Relaxed surfaces of YZrPd6 (P63/mmc)

Miller indices refer to the conventional cell with roughly a = 5.7 Å, c = 9.4 Å. A slab's termination, or an adsorbate's site, needn't be the most stable one. Unless it was free, the lattice is the bulk crystal's, which may come from another functional.

A (0001) slab (24 Pd, 4 Y and 4 Zr atoms), relaxed in r2SCAN with the first 16 atoms held:
32
Lattice="5.7148 0 0 -2.8574 4.9492 0 0 0 31.7066" pbc="T T F"
Zr 2.857 1.65 12.338
Pd 0 1.716 12.338
Pd -1.372 4.091 12.338
Pd 1.372 4.091 12.338
Y 0 0 14.681
Pd 2.857 0 14.681
Pd -1.429 2.475 14.681
Pd 1.429 2.475 14.681
Pd 1.486 0.858 17.025
Pd 4.229 0.858 17.025
Pd 2.857 3.233 17.025
Zr 0 3.299 17.025
Y 0 0 19.369
Pd 2.857 0 19.369
Pd -1.429 2.475 19.369
Pd 1.429 2.475 19.369
Pd 1.432 0.827 7.659
Pd 4.283 0.827 7.659
Pd 2.857 3.295 7.659
Zr 0 3.299 7.808
Y 0 0 9.989
Pd 2.857 0.005 9.978
Pd 1.433 2.472 9.978
Pd 4.282 2.472 9.978
Pd 0 1.698 21.712
Pd -1.387 4.1 21.712
Pd 1.387 4.1 21.712
Zr 2.857 1.65 21.753
Pd 2.857 0.026 24.001
Pd 1.451 2.462 24.001
Pd 4.264 2.462 24.001
Y 0 0 24.057

A (10-10) slab (36 Pd, 6 Y and 6 Zr atoms), relaxed in r2SCAN with the first 16 atoms held:
48
Lattice="5.7148 0 0 0 9.3752 0 0 0 29.3557" pbc="T T F"
Zr 0 2.344 12.599
Pd 2.857 2.344 12.665
Pd 1.429 0 13.424
Pd 4.286 0 13.424
Pd 1.429 4.688 13.424
Pd 4.286 4.688 13.424
Pd 0 7.031 14.183
Zr 2.857 7.031 14.249
Pd 1.486 2.344 15.041
Pd 4.229 2.344 15.041
Y 0 0 15.899
Pd 2.857 0 15.899
Y 0 4.688 15.899
Pd 2.857 4.688 15.899
Pd 1.486 7.031 16.757
Pd 4.229 7.031 16.757
Pd 0 2.344 7.811
Zr 2.857 2.344 7.95
Pd 1.425 4.692 8.448
Pd 4.29 4.692 8.448
Pd 1.425 9.371 8.448
Pd 4.29 9.371 8.448
Pd 2.857 7.031 9.062
Zr 0 7.031 9.396
Pd 1.378 2.344 10.134
Pd 4.337 2.344 10.134
Pd 0 4.703 10.939
Y 2.857 4.735 10.907
Y 2.857 9.328 10.907
Pd 0 9.36 10.939
Pd 1.362 7.031 11.814
Pd 4.353 7.031 11.814
Pd 0 2.344 17.579
Zr 2.857 2.344 17.571
Pd 1.449 0.008 18.383
Pd 4.266 0.008 18.383
Pd 1.449 4.679 18.383
Pd 4.266 4.679 18.383
Pd 2.857 7.031 19.144
Zr 0 7.031 19.167
Pd 1.379 2.344 19.953
Pd 4.336 2.344 19.953
Pd 0 4.722 20.774
Pd 0 9.341 20.774
Y 2.857 0.056 20.871
Y 2.857 4.632 20.871
Pd 1.397 7.031 21.56
Pd 4.318 7.031 21.56

A (10-11) slab (36 Pd, 6 Y and 6 Zr atoms), relaxed in r2SCAN with the first 16 atoms held:
48
Lattice="5.7148 0 0 2.8574 10.6014 0 0 0 27.0006" pbc="T T F"
Pd 1.372 3.507 12.027
Pd 4.343 3.507 12.027
Pd 1.429 0.68 12.362
Pd 4.286 0.68 12.362
Y 2.857 5.98 12.362
Pd 5.715 5.98 12.362
Pd 4.343 8.454 12.698
Pd 7.086 8.454 12.698
Pd 5.715 2.398 14.128
Zr 2.857 2.367 14.186
Pd 1.429 4.825 14.551
Pd 4.286 4.825 14.551
Y 2.857 10.126 14.551
Pd 5.715 10.126 14.551
Zr 5.715 7.283 14.915
Pd 2.857 7.252 14.974
Pd 4.292 5.846 7.735
Pd 7.137 5.846 7.735
Y 5.715 8.322 7.954
Pd 1.382 3.023 8.059
Pd 4.333 3.023 8.059
Pd 2.857 8.307 8.092
Pd 1.383 0.163 8.366
Pd 4.332 0.163 8.366
Pd 2.857 4.709 9.769
Zr 5.715 4.662 9.783
Y 2.857 1.847 10.179
Pd 5.715 1.817 10.159
Pd 4.294 7.142 10.167
Pd 7.136 7.142 10.167
Zr 2.857 9.605 10.525
Pd 5.715 9.542 10.576
Pd 1.484 1.196 16.395
Pd 4.23 1.196 16.395
Pd 2.857 3.685 16.729
Y 5.715 3.649 16.759
Pd 4.31 8.98 16.785
Pd 7.119 8.98 16.785
Pd 4.248 6.173 17.099
Pd 7.182 6.173 17.099
Zr 5.715 0.118 18.408
Pd 2.857 0.11 18.504
Pd 2.857 7.821 18.849
Pd 1.435 2.526 18.969
Pd 4.279 2.526 18.969
Y 5.715 7.842 19.034
Zr 2.857 4.924 19.068
Pd 5.715 4.922 19.28

A (20-21) slab (60 Pd, 10 Y and 10 Zr atoms), relaxed in r2SCAN with the first 24 atoms held:
80
Lattice="5.7148 0 0 2.8574 19.3926 0 0 0 27.2632" pbc="T T F"
Pd 4.229 15.644 11.47
Pd 7.201 15.644 11.47
Y 2.857 3.269 12.435
Pd 5.715 3.269 12.435
Pd 4.286 12.966 12.435
Pd 7.144 12.966 12.435
Zr 5.715 0.582 13.432
Pd 4.343 10.287 13.4
Pd 7.086 10.287 13.4
Pd 2.857 0.565 13.496
Y 2.857 7.802 13.632
Pd 5.715 7.802 13.632
Pd 4.286 17.498 13.632
Pd 7.144 17.498 13.632
Pd 2.857 15.038 13.767
Zr 5.715 15.021 13.831
Pd 1.372 5.317 13.863
Pd 4.343 5.317 13.863
Pd 1.429 2.638 14.828
Pd 4.286 2.638 14.828
Y 2.857 12.334 14.828
Pd 5.715 12.334 14.828
Pd 4.343 19.352 15.793
Pd 7.086 19.352 15.793
Y 5.715 4.501 7.686
Pd 2.857 4.396 7.808
Pd 5.715 1.83 8.72
Zr 2.857 1.823 8.813
Y 5.715 9.001 8.81
Pd 4.233 11.507 8.772
Pd 7.197 11.507 8.772
Pd 4.274 18.772 8.8
Pd 7.156 18.772 8.8
Pd 2.857 9.059 8.926
Pd 5.715 16.401 9.042
Pd 1.467 6.536 9.089
Pd 4.248 6.536 9.089
Zr 2.857 16.382 9.241
Pd 1.399 3.885 10.044
Pd 4.316 3.885 10.044
Y 5.715 13.641 9.971
Pd 2.857 13.685 9.974
Pd 1.372 1.226 11.027
Pd 4.343 1.226 11.027
Zr 2.857 10.887 11.081
Pd 5.715 10.883 11.096
Pd 1.411 8.418 11.224
Pd 4.304 8.418 11.224
Pd 2.857 18.136 11.25
Y 5.715 18.159 11.215
Pd 2.857 5.959 11.394
Zr 5.715 5.969 11.413
Zr 5.715 9.643 15.842
Pd 2.857 9.664 15.858
Pd 1.419 7.181 16.026
Pd 4.296 7.181 16.026
Pd 5.715 16.872 16.015
Y 2.857 16.896 16.083
Zr 2.857 4.687 16.237
Pd 5.715 4.738 16.18
Pd 4.342 14.394 16.214
Pd 7.088 14.394 16.214
Pd 2.857 2.021 17.218
Y 5.715 1.976 17.216
Pd 4.29 11.725 17.305
Pd 7.139 11.725 17.305
Pd 1.433 9.03 18.085
Pd 4.282 9.03 18.085
Zr 5.715 18.734 18.126
Pd 2.857 6.512 18.308
Zr 2.857 13.818 18.339
Y 5.715 6.548 18.445
Pd 4.29 16.231 18.446
Pd 7.14 16.231 18.446
Pd 2.857 18.618 18.432
Pd 5.715 13.82 18.477
Pd 1.472 4.048 18.581
Pd 4.242 4.048 18.581
Pd 1.479 1.273 19.49
Pd 4.236 1.273 19.49
